Relaxed structures from a DFT study of interstitial B at the 1/2⟨110⟩ edge dislocation in Rh (Fm-3m)

They can include metastable forms and reference structures, such as a clean host or a free molecule. Learned potentials proposed many of the starting structures, and made any amorphous part.

The defect in the dipole's cell (BRh744), relaxed in PBEsol with the first 498 atoms held:
745
Lattice="41.6992 0 0 0.0692 26.1953 2.3156 0 0 9.2623" pbc="T T T"
Rh 16.78 1.034 0.742
Rh 14 1.176 0.719
Rh 0.006 1.285 0.7
Rh 11.214 1.309 0.691
Rh 2.791 1.379 0.671
Rh 5.601 1.407 0.656
Rh 8.422 1.389 0.664
Rh 22.491 7.32 0.716
Rh 25.157 7.276 0.715
Rh 19.832 7.403 0.717
Rh 33.156 7.396 0.716
Rh 17.188 7.516 0.725
Rh 35.806 7.503 0.72
Rh 38.43 7.634 0.739
Rh 14.578 7.658 0.751
Rh 12.017 7.824 0.811
Rh 41.007 7.792 0.788
Rh 1.848 7.905 0.868
Rh 4.384 7.889 0.949
Rh 9.481 7.899 0.9
Rh 6.939 7.875 0.963
Rh 7.033 3.547 1.344
Rh 12.718 3.399 1.441
Rh 1.308 3.503 1.411
Rh 9.903 3.521 1.391
Rh 4.162 3.551 1.354
Rh 18.252 3.119 1.499
Rh 15.493 3.253 1.474
Rh 40.213 3.371 1.452
Rh 21.224 9.548 1.485
Rh 23.859 9.484 1.477
Rh 26.498 9.463 1.474
Rh 29.138 9.481 1.477
Rh 31.776 9.541 1.483
Rh 18.597 9.649 1.496
Rh 34.407 9.638 1.492
Rh 15.987 9.783 1.515
Rh 37.022 9.764 1.509
Rh 13.395 9.936 1.548
Rh 39.62 9.91 1.537
Rh 21.361 16.123 1.467
Rh 18.775 16.253 1.508
Rh 16.181 16.405 1.539
Rh 0.509 10.043 1.577
Rh 3.093 10.103 1.615
Rh 5.663 10.103 1.632
Rh 8.229 10.099 1.623
Rh 10.809 10.058 1.59
Rh 13.569 16.535 1.557
Rh 39.457 16.518 1.558
Rh 0.388 16.619 1.567
Rh 10.941 16.633 1.568
Rh 3.026 16.684 1.574
Rh 5.665 16.708 1.577
Rh 8.304 16.691 1.575
Rh 5.607 5.671 1.94
Rh 2.731 5.662 2.002
Rh 8.459 5.662 1.965
Rh 11.401 5.601 2.108
Rh 16.992 5.339 2.244
Rh 14.24 5.472 2.208
Rh 38.702 5.452 2.223
Rh 41.498 5.583 2.156
Rh 22.575 11.704 2.241
Rh 25.194 11.664 2.229
Rh 27.812 11.662 2.229
Rh 30.432 11.698 2.241
Rh 7.062 25.436 2.25
Rh 19.714 5.225 2.262
Rh 19.958 11.789 2.258
Rh 33.052 11.78 2.257
Rh 17.351 11.916 2.278
Rh 35.662 11.901 2.276
Rh 38.263 12.043 2.299
Rh 14.754 12.065 2.305
Rh 12.157 12.201 2.336
Rh 40.862 12.181 2.328
Rh 17.592 18.531 2.305
Rh 14.976 18.669 2.328
Rh 1.667 18.846 2.336
Rh 12.33 18.779 2.334
Rh 40.704 18.763 2.335
Rh 4.334 18.893 2.336
Rh 7.002 18.897 2.336
Rh 9.669 18.858 2.336
Rh 18.145 25.012 2.33
Rh 15.367 25.154 2.306
Rh 12.598 25.284 2.283
Rh 40.458 25.262 2.287
Rh 1.52 25.368 2.266
Rh 4.286 25.429 2.251
Rh 9.834 25.385 2.261
Rh 1.765 12.274 2.36
Rh 4.365 12.309 2.383
Rh 6.959 12.308 2.386
Rh 9.555 12.281 2.368
Rh 15.391 1.105 3.046
Rh 12.607 1.247 3.021
Rh 40.314 1.221 3.028
Rh 1.398 1.339 3
Rh 4.191 1.401 2.976
Rh 7.014 1.404 2.972
Rh 9.82 1.358 2.991
Rh 23.824 7.293 3.031
Rh 21.16 7.357 3.032
Rh 34.484 7.447 3.033
Rh 18.507 7.456 3.035
Rh 15.878 7.583 3.05
Rh 37.122 7.566 3.042
Rh 21.312 13.932 3.018
Rh 23.912 13.874 2.99
Rh 34.305 14.039 3.05
Rh 18.166 0.966 3.069
Rh 13.291 7.742 3.093
Rh 39.725 7.71 3.074
Rh 0.58 7.864 3.14
Rh 18.713 14.05 3.051
Rh 16.117 14.2 3.079
Rh 36.904 14.182 3.078
Rh 13.514 14.338 3.102
Rh 39.507 14.319 3.099
Rh 0.423 14.427 3.116
Rh 10.9 14.44 3.12
Rh 3.044 14.491 3.131
Rh 5.663 14.512 3.139
Rh 8.281 14.496 3.134
Rh 16.527 20.783 3.133
Rh 13.798 20.905 3.111
Rh 0.26 20.987 3.099
Rh 11.084 21.003 3.098
Rh 2.967 21.057 3.092
Rh 5.671 21.086 3.089
Rh 8.376 21.067 3.091
Rh 3.115 7.908 3.229
Rh 10.748 7.88 3.169
Rh 5.66 7.875 3.282
Rh 8.213 7.888 3.255
Rh 2.727 3.541 3.696
Rh 5.598 3.55 3.658
Rh 8.47 3.543 3.677
Rh 11.318 3.47 3.736
Rh 19.627 3.06 3.824
Rh 16.875 3.184 3.803
Rh 14.108 3.325 3.774
Rh 38.828 3.302 3.783
Rh 41.604 3.441 3.75
Rh 22.541 9.511 3.796
Rh 25.179 9.468 3.791
Rh 27.818 9.467 3.79
Rh 30.457 9.506 3.795
Rh 19.909 9.594 3.805
Rh 33.093 9.586 3.803
Rh 17.29 9.713 3.82
Rh 35.717 9.698 3.815
Rh 38.323 9.835 3.837
Rh 14.689 9.859 3.846
Rh 20.069 16.18 3.804
Rh 17.48 16.331 3.841
Rh 1.567 23.199 3.843
Rh 9.782 23.215 3.841
Rh 4.304 23.256 3.836
Rh 7.043 23.263 3.835
Rh 12.102 10.006 3.884
Rh 40.914 9.983 3.872
Rh 1.802 10.084 3.913
Rh 4.38 10.106 3.942
Rh 6.945 10.101 3.946
Rh 9.517 10.087 3.924
Rh 14.877 16.474 3.865
Rh 38.149 16.457 3.866
Rh 12.256 16.589 3.879
Rh 40.77 16.573 3.879
Rh 1.706 16.656 3.886
Rh 4.346 16.701 3.892
Rh 6.985 16.704 3.892
Rh 9.623 16.667 3.887
Rh 18.038 22.864 3.904
Rh 15.274 23.003 3.876
Rh 12.524 23.124 3.856
Rh 40.526 23.104 3.858
Rh 9.921 5.642 4.338
Rh 4.181 5.672 4.271
Rh 7.027 5.668 4.258
Rh 1.252 5.631 4.398
Rh 15.623 5.404 4.545
Rh 12.839 5.542 4.488
Rh 40.089 5.519 4.515
Rh 26.503 11.659 4.543
Rh 21.071 5.178 4.583
Rh 18.355 5.279 4.57
Rh 37.33 5.388 4.554
Rh 21.266 11.741 4.565
Rh 23.885 11.679 4.55
Rh 29.122 11.675 4.55
Rh 31.743 11.733 4.564
Rh 18.653 11.848 4.583
Rh 34.359 11.836 4.581
Rh 16.052 11.989 4.606
Rh 36.964 11.971 4.602
Rh 13.456 12.138 4.636
Rh 39.562 12.115 4.629
Rh 18.882 18.449 4.597
Rh 16.289 18.604 4.635
Rh 13.655 18.728 4.648
Rh 39.378 18.711 4.65
Rh 16.755 25.083 4.633
Rh 13.981 25.221 4.61
Rh 0.14 25.319 4.592
Rh 11.216 25.34 4.587
Rh 2.901 25.405 4.573
Rh 5.673 25.44 4.565
Rh 8.449 25.417 4.569
Rh 0.464 12.235 4.659
Rh 10.856 12.248 4.668
Rh 3.066 12.298 4.689
Rh 5.662 12.311 4.703
Rh 8.256 12.3 4.695
Rh 0.334 18.808 4.651
Rh 11.001 18.823 4.651
Rh 3 18.874 4.652
Rh 5.669 18.9 4.652
Rh 8.336 18.883 4.652
Rh 0.006 1.285 5.331
Rh 11.214 1.309 5.322
Rh 2.791 1.379 5.302
Rh 5.601 1.407 5.287
Rh 8.422 1.389 5.295
Rh 22.491 7.32 5.347
Rh 25.157 7.276 5.346
Rh 19.832 7.403 5.348
Rh 33.156 7.396 5.347
Rh 22.613 13.896 5.318
Rh 20.012 13.984 5.35
Rh 16.78 1.034 5.373
Rh 14 1.176 5.35
Rh 17.188 7.516 5.356
Rh 35.806 7.503 5.351
Rh 38.43 7.634 5.37
Rh 14.578 7.658 5.382
Rh 12.017 7.824 5.443
Rh 41.007 7.792 5.419
Rh 17.415 14.124 5.381
Rh 35.604 14.11 5.38
Rh 14.817 14.272 5.407
Rh 38.204 14.253 5.405
Rh 12.208 14.394 5.427
Rh 40.813 14.378 5.423
Rh 1.733 14.465 5.44
Rh 9.59 14.474 5.443
Rh 15.16 20.847 5.436
Rh 40.603 20.94 5.42
Rh 1.614 21.026 5.41
Rh 9.729 21.04 5.409
Rh 12.44 20.958 5.419
Rh 4.32 21.077 5.406
Rh 7.023 21.083 5.405
Rh 1.848 7.905 5.5
Rh 9.481 7.899 5.531
Rh 4.354 14.506 5.452
Rh 6.972 14.509 5.454
Rh 17.906 20.715 5.468
Rh 4.384 7.889 5.58
Rh 6.939 7.875 5.594
Rh 1.308 3.503 6.042
Rh 7.033 3.547 5.975
Rh 9.903 3.521 6.022
Rh 4.162 3.551 5.985
Rh 18.252 3.119 6.13
Rh 15.493 3.252 6.105
Rh 12.718 3.399 6.072
Rh 40.213 3.371 6.083
Rh 21.224 9.548 6.116
Rh 23.859 9.484 6.108
Rh 26.498 9.463 6.105
Rh 29.138 9.481 6.108
Rh 31.776 9.541 6.114
Rh 18.597 9.649 6.127
Rh 34.407 9.638 6.123
Rh 15.987 9.783 6.147
Rh 37.022 9.764 6.14
Rh 21.361 16.123 6.098
Rh 18.775 16.253 6.139
Rh 5.673 23.266 6.15
Rh 13.395 9.936 6.179
Rh 39.62 9.91 6.169
Rh 0.509 10.043 6.208
Rh 3.093 10.103 6.246
Rh 10.809 10.058 6.221
Rh 16.181 16.405 6.17
Rh 13.569 16.535 6.188
Rh 39.457 16.518 6.189
Rh 0.388 16.619 6.198
Rh 10.941 16.633 6.199
Rh 3.026 16.684 6.205
Rh 5.665 16.708 6.208
Rh 8.304 16.691 6.206
Rh 16.654 22.935 6.205
Rh 13.897 23.066 6.181
Rh 0.198 23.155 6.166
Rh 2.935 23.233 6.154
Rh 8.413 23.245 6.153
Rh 11.152 23.174 6.163
Rh 5.663 10.103 6.263
Rh 8.229 10.099 6.254
Rh 2.731 5.662 6.633
Rh 5.607 5.671 6.571
Rh 8.459 5.662 6.597
Rh 11.401 5.601 6.739
Rh 14.24 5.472 6.839
Rh 41.498 5.583 6.787
Rh 19.714 5.225 6.893
Rh 16.992 5.339 6.875
Rh 38.702 5.452 6.854
Rh 22.575 11.704 6.872
Rh 25.194 11.664 6.86
Rh 27.812 11.662 6.861
Rh 30.432 11.698 6.872
Rh 19.958 11.789 6.889
Rh 33.052 11.78 6.888
Rh 17.351 11.916 6.909
Rh 35.662 11.901 6.907
Rh 38.263 12.043 6.93
Rh 14.754 12.065 6.936
Rh 17.592 18.531 6.936
Rh 15.367 25.154 6.937
Rh 12.598 25.284 6.914
Rh 40.458 25.262 6.919
Rh 1.52 25.368 6.897
Rh 4.286 25.429 6.883
Rh 7.062 25.436 6.881
Rh 9.834 25.385 6.892
Rh 12.157 12.201 6.967
Rh 40.862 12.181 6.959
Rh 1.765 12.274 6.991
Rh 4.365 12.309 7.014
Rh 6.959 12.308 7.017
Rh 9.555 12.281 6.999
Rh 14.976 18.669 6.959
Rh 1.667 18.846 6.967
Rh 12.33 18.779 6.965
Rh 40.704 18.763 6.967
Rh 4.334 18.893 6.967
Rh 7.002 18.897 6.967
Rh 9.669 18.858 6.967
Rh 18.145 25.012 6.961
Rh 1.398 1.339 7.631
Rh 4.191 1.401 7.607
Rh 7.014 1.404 7.603
Rh 9.82 1.358 7.622
Rh 21.312 13.932 7.649
Rh 23.912 13.874 7.621
Rh 18.166 0.966 7.7
Rh 15.391 1.105 7.677
Rh 12.607 1.247 7.652
Rh 40.314 1.221 7.659
Rh 23.824 7.293 7.662
Rh 21.16 7.357 7.663
Rh 34.484 7.447 7.663
Rh 18.507 7.456 7.666
Rh 15.878 7.583 7.681
Rh 37.122 7.566 7.673
Rh 13.291 7.742 7.723
Rh 39.725 7.71 7.705
Rh 34.305 14.039 7.682
Rh 18.713 14.05 7.682
Rh 16.117 14.2 7.711
Rh 36.904 14.182 7.709
Rh 13.514 14.338 7.733
Rh 39.507 14.319 7.73
Rh 0.423 14.427 7.747
Rh 13.798 20.905 7.742
Rh 0.26 20.987 7.73
Rh 11.084 21.003 7.729
Rh 2.967 21.057 7.723
Rh 5.671 21.086 7.721
Rh 8.376 21.067 7.722
Rh 0.58 7.864 7.771
Rh 10.748 7.88 7.8
Rh 10.9 14.44 7.751
Rh 3.044 14.491 7.762
Rh 5.663 14.512 7.77
Rh 8.281 14.496 7.765
Rh 16.527 20.783 7.764
Rh 3.115 7.909 7.86
Rh 5.66 7.875 7.913
Rh 8.213 7.888 7.885
Rh 2.727 3.541 8.327
Rh 5.598 3.55 8.288
Rh 8.47 3.543 8.308
Rh 16.874 3.183 8.434
Rh 14.108 3.325 8.405
Rh 38.828 3.302 8.414
Rh 41.604 3.441 8.381
Rh 11.318 3.469 8.366
Rh 22.541 9.511 8.427
Rh 25.179 9.468 8.421
Rh 27.818 9.467 8.421
Rh 30.457 9.506 8.426
Rh 19.909 9.594 8.436
Rh 33.093 9.586 8.434
Rh 35.717 9.698 8.446
Rh 20.069 16.18 8.434
Rh 19.627 3.06 8.455
Rh 17.29 9.713 8.451
Rh 38.323 9.835 8.468
Rh 14.689 9.859 8.477
Rh 12.102 10.006 8.515
Rh 40.914 9.983 8.503
Rh 1.802 10.084 8.544
Rh 17.48 16.331 8.471
Rh 14.877 16.474 8.496
Rh 38.149 16.457 8.497
Rh 12.256 16.589 8.51
Rh 40.77 16.573 8.51
Rh 1.706 16.656 8.517
Rh 4.346 16.701 8.523
Rh 6.985 16.704 8.523
Rh 9.623 16.667 8.518
Rh 18.038 22.864 8.535
Rh 15.274 23.003 8.507
Rh 12.524 23.124 8.487
Rh 40.526 23.104 8.489
Rh 1.567 23.199 8.474
Rh 9.782 23.215 8.472
Rh 4.304 23.256 8.467
Rh 7.043 23.263 8.466
Rh 4.38 10.106 8.573
Rh 6.945 10.101 8.577
Rh 9.517 10.087 8.555
Rh 4.181 5.672 8.902
Rh 7.027 5.668 8.889
Rh 1.251 5.631 9.029
Rh 9.921 5.642 8.969
Rh 12.839 5.542 9.119
Rh 40.089 5.519 9.145
Rh 21.071 5.178 9.214
Rh 18.355 5.279 9.201
Rh 15.623 5.404 9.176
Rh 37.33 5.388 9.185
Rh 21.266 11.741 9.196
Rh 23.885 11.679 9.181
Rh 26.503 11.659 9.174
Rh 29.122 11.675 9.181
Rh 31.743 11.733 9.195
Rh 18.653 11.848 9.214
Rh 34.359 11.836 9.212
Rh 16.052 11.989 9.237
Rh 36.964 11.971 9.233
Rh 18.882 18.449 9.228
Rh 13.981 25.221 9.241
Rh 0.14 25.319 9.223
Rh 11.216 25.34 9.218
Rh 2.901 25.405 9.204
Rh 5.673 25.44 9.196
Rh 8.449 25.417 9.2
Rh 13.456 12.138 9.266
Rh 39.562 12.115 9.259
Rh 0.464 12.235 9.29
Rh 10.856 12.248 9.299
Rh 3.066 12.298 9.32
Rh 5.662 12.311 9.334
Rh 8.256 12.3 9.326
Rh 16.289 18.604 9.266
Rh 13.655 18.728 9.279
Rh 39.378 18.711 9.28
Rh 0.334 18.808 9.282
Rh 11.001 18.823 9.282
Rh 3 18.874 9.282
Rh 5.669 18.9 9.283
Rh 8.336 18.883 9.282
Rh 16.755 25.083 9.264
Rh 22.613 13.896 9.949
Rh 20.012 13.984 9.981
Rh 17.415 14.124 10.012
Rh 35.604 14.11 10.011
Rh 14.817 14.272 10.038
Rh 38.204 14.253 10.035
Rh 1.614 21.026 10.041
Rh 9.729 21.04 10.04
Rh 12.44 20.958 10.05
Rh 4.32 21.078 10.036
Rh 7.023 21.083 10.036
Rh 12.208 14.394 10.057
Rh 40.813 14.378 10.054
Rh 1.733 14.465 10.071
Rh 4.354 14.506 10.083
Rh 6.972 14.509 10.085
Rh 9.59 14.474 10.074
Rh 17.906 20.715 10.099
Rh 15.16 20.847 10.066
Rh 40.603 20.94 10.051
Rh 16.654 22.935 10.836
Rh 13.897 23.066 10.812
Rh 0.198 23.155 10.796
Rh 2.935 23.233 10.785
Rh 8.413 23.245 10.784
Rh 11.152 23.174 10.794
Rh 5.673 23.266 10.781
Rh 36.161 1.024 0.743
Rh 38.929 1.156 0.724
Rh 27.825 7.273 0.714
Rh 30.493 7.315 0.714
Rh 25.062 0.746 0.802
Rh 27.835 0.734 0.794
Rh 22.302 0.804 0.787
Rh 30.642 0.789 0.778
Rh 19.543 0.906 0.766
Rh 33.401 0.898 0.763
Rh 23.943 16.065 1.433
Rh 26.514 16.062 1.423
Rh 29.079 16.067 1.435
Rh 23.732 2.939 1.528
Rh 26.473 2.903 1.531
Rh 29.213 2.922 1.525
Rh 20.995 3.013 1.517
Rh 31.954 3.003 1.516
Rh 34.698 3.113 1.5
Rh 37.449 3.237 1.48
Rh 31.66 16.113 1.474
Rh 34.249 16.243 1.511
Rh 36.845 16.388 1.54
Rh 25.234 18.273 2.103
Rh 27.788 18.295 2.1
Rh 35.967 5.329 2.249
Rh 22.697 18.263 2.173
Rh 30.325 18.264 2.174
Rh 22.424 5.142 2.272
Rh 25.131 5.092 2.276
Rh 27.835 5.086 2.274
Rh 30.54 5.132 2.27
Rh 33.25 5.22 2.262
Rh 20.161 18.367 2.252
Rh 32.864 18.356 2.263
Rh 35.439 18.518 2.311
Rh 38.059 18.65 2.329
Rh 34.946 25.007 2.325
Rh 37.704 25.14 2.307
Rh 23.687 24.794 2.382
Rh 26.462 24.77 2.411
Rh 20.914 24.884 2.356
Rh 32.19 24.874 2.358
Rh 29.339 24.819 2.479
Rh 37.543 1.089 3.049
Rh 26.492 7.269 3.03
Rh 29.16 7.289 3.03
Rh 31.825 7.351 3.03
Rh 26.509 13.857 2.98
Rh 29.103 13.869 2.991
Rh 31.705 13.923 3.021
Rh 26.456 0.729 3.116
Rh 29.242 0.742 3.099
Rh 20.924 0.85 3.092
Rh 23.682 0.768 3.111
Rh 32.017 0.839 3.088
Rh 34.779 0.96 3.068
Rh 36.541 20.765 3.123
Rh 39.252 20.886 3.108
Rh 19.291 20.646 3.178
Rh 33.792 20.632 3.156
Rh 22.154 20.535 3.299
Rh 30.882 20.517 3.318
Rh 25.046 20.49 3.412
Rh 27.911 20.497 3.442
Rh 25.23 16.062 3.739
Rh 27.795 16.066 3.741
Rh 25.104 2.912 3.845
Rh 27.845 2.902 3.842
Rh 22.364 2.97 3.839
Rh 30.582 2.954 3.834
Rh 33.325 3.054 3.823
Rh 36.072 3.173 3.806
Rh 22.653 16.084 3.764
Rh 30.367 16.08 3.767
Rh 32.955 16.17 3.808
Rh 35.545 16.317 3.843
Rh 20.807 22.725 3.938
Rh 32.28 22.71 3.931
Rh 35.047 22.854 3.894
Rh 37.791 22.988 3.873
Rh 23.615 22.631 3.991
Rh 26.456 22.614 4.042
Rh 29.404 22.593 4.018
Rh 23.964 18.26 4.447
Rh 26.51 18.286 4.403
Rh 21.431 18.3 4.53
Rh 29.062 18.276 4.45
Rh 31.594 18.288 4.54
Rh 23.779 5.11 4.59
Rh 26.484 5.081 4.591
Rh 29.187 5.101 4.588
Rh 31.893 5.17 4.582
Rh 34.607 5.271 4.571
Rh 34.144 18.444 4.606
Rh 36.744 18.587 4.638
Rh 36.321 25.074 4.631
Rh 39.082 25.203 4.612
Rh 27.906 24.745 4.708
Rh 22.303 24.833 4.686
Rh 25.083 24.774 4.712
Rh 30.777 24.804 4.679
Rh 19.529 24.946 4.657
Rh 33.555 24.938 4.653
Rh 27.826 7.273 5.345
Rh 30.493 7.315 5.345
Rh 25.211 13.859 5.297
Rh 27.805 13.858 5.297
Rh 30.404 13.889 5.32
Rh 25.069 0.74 5.429
Rh 27.861 0.723 5.419
Rh 22.303 0.803 5.418
Rh 30.622 0.781 5.406
Rh 19.544 0.905 5.397
Rh 33.397 0.895 5.392
Rh 36.16 1.024 5.373
Rh 38.928 1.156 5.354
Rh 33.006 13.974 5.352
Rh 37.898 20.828 5.43
Rh 20.706 20.583 5.542
Rh 32.423 20.56 5.498
Rh 35.182 20.7 5.45
Rh 23.61 20.503 5.682
Rh 26.467 20.486 5.741
Rh 29.372 20.508 5.735
Rh 20.995 3.013 6.148
Rh 31.953 2.999 6.144
Rh 34.698 3.112 6.13
Rh 37.449 3.237 6.111
Rh 23.943 16.065 6.063
Rh 26.512 16.061 6.052
Rh 29.078 16.062 6.067
Rh 31.661 16.114 6.103
Rh 34.249 16.244 6.142
Rh 23.734 2.936 6.158
Rh 26.475 2.899 6.158
Rh 29.214 2.921 6.154
Rh 36.845 16.388 6.171
Rh 30.909 22.638 6.242
Rh 19.418 22.794 6.235
Rh 33.675 22.785 6.218
Rh 36.42 22.923 6.198
Rh 39.161 23.048 6.18
Rh 25.034 22.616 6.325
Rh 27.888 22.609 6.321
Rh 22.207 22.667 6.278
Rh 25.234 18.272 6.731
Rh 27.786 18.284 6.729
Rh 22.698 18.263 6.804
Rh 30.321 18.251 6.806
Rh 22.425 5.141 6.902
Rh 25.132 5.089 6.906
Rh 27.836 5.085 6.905
Rh 30.539 5.131 6.901
Rh 33.249 5.217 6.893
Rh 35.967 5.328 6.88
Rh 20.162 18.368 6.883
Rh 32.859 18.366 6.894
Rh 35.439 18.516 6.941
Rh 37.703 25.139 6.937
Rh 38.059 18.65 6.96
Rh 23.691 24.795 7.014
Rh 26.497 24.755 7.014
Rh 29.353 24.761 6.971
Rh 20.916 24.884 6.986
Rh 32.164 24.866 6.969
Rh 34.943 25.008 6.955
Rh 26.508 13.856 7.61
Rh 29.103 13.867 7.622
Rh 20.923 0.85 7.724
Rh 23.68 0.768 7.74
Rh 29.241 0.757 7.733
Rh 32.016 0.836 7.721
Rh 34.783 0.961 7.698
Rh 37.544 1.09 7.68
Rh 26.492 7.268 7.66
Rh 29.16 7.289 7.66
Rh 31.825 7.351 7.661
Rh 31.705 13.924 7.651
Rh 39.256 20.886 7.739
Rh 26.458 0.729 7.75
Rh 19.29 20.645 7.808
Rh 33.819 20.631 7.782
Rh 36.546 20.764 7.752
Rh 22.156 20.535 7.93
Rh 31.023 20.492 7.877
Rh 25.031 20.485 8.036
Rh 27.859 20.477 8.061
Rh 36.072 3.173 8.437
Rh 22.653 16.083 8.395
Rh 25.229 16.058 8.37
Rh 27.795 16.06 8.372
Rh 30.367 16.078 8.399
Rh 32.955 16.171 8.439
Rh 25.103 2.912 8.474
Rh 27.843 2.905 8.475
Rh 22.365 2.97 8.47
Rh 30.584 2.956 8.467
Rh 33.326 3.053 8.453
Rh 35.546 16.316 8.474
Rh 29.441 22.486 8.455
Rh 32.319 22.7 8.536
Rh 35.056 22.856 8.525
Rh 37.794 22.987 8.503
Rh 23.613 22.634 8.622
Rh 26.433 22.598 8.635
Rh 20.807 22.725 8.568
Rh 26.508 18.273 9.036
Rh 23.963 18.257 9.08
Rh 29.057 18.279 9.075
Rh 23.779 5.112 9.221
Rh 26.483 5.082 9.222
Rh 29.187 5.103 9.219
Rh 31.894 5.17 9.213
Rh 34.607 5.272 9.203
Rh 21.431 18.3 9.161
Rh 31.592 18.28 9.173
Rh 34.145 18.444 9.238
Rh 39.083 25.203 9.243
Rh 36.744 18.586 9.269
Rh 22.299 24.833 9.317
Rh 25.082 24.77 9.34
Rh 27.845 24.774 9.293
Rh 30.834 24.835 9.269
Rh 19.528 24.946 9.288
Rh 33.565 24.936 9.283
Rh 36.326 25.074 9.262
Rh 25.212 13.859 9.929
Rh 27.805 13.859 9.929
Rh 30.404 13.889 9.951
Rh 33.006 13.975 9.983
Rh 32.428 20.547 10.13
Rh 35.186 20.699 10.083
Rh 37.899 20.827 10.06
B 29.362 23.598 10.125
Rh 20.703 20.583 10.172
Rh 23.604 20.503 10.316
Rh 29.356 20.499 10.348
Rh 26.445 20.471 10.37
Rh 36.425 22.923 10.83
Rh 39.162 23.048 10.811
Rh 30.969 22.571 10.928
Rh 22.2 22.667 10.91
Rh 19.416 22.794 10.866
Rh 33.686 22.784 10.85
Rh 25.027 22.618 10.957
Rh 27.796 22.561 11.02
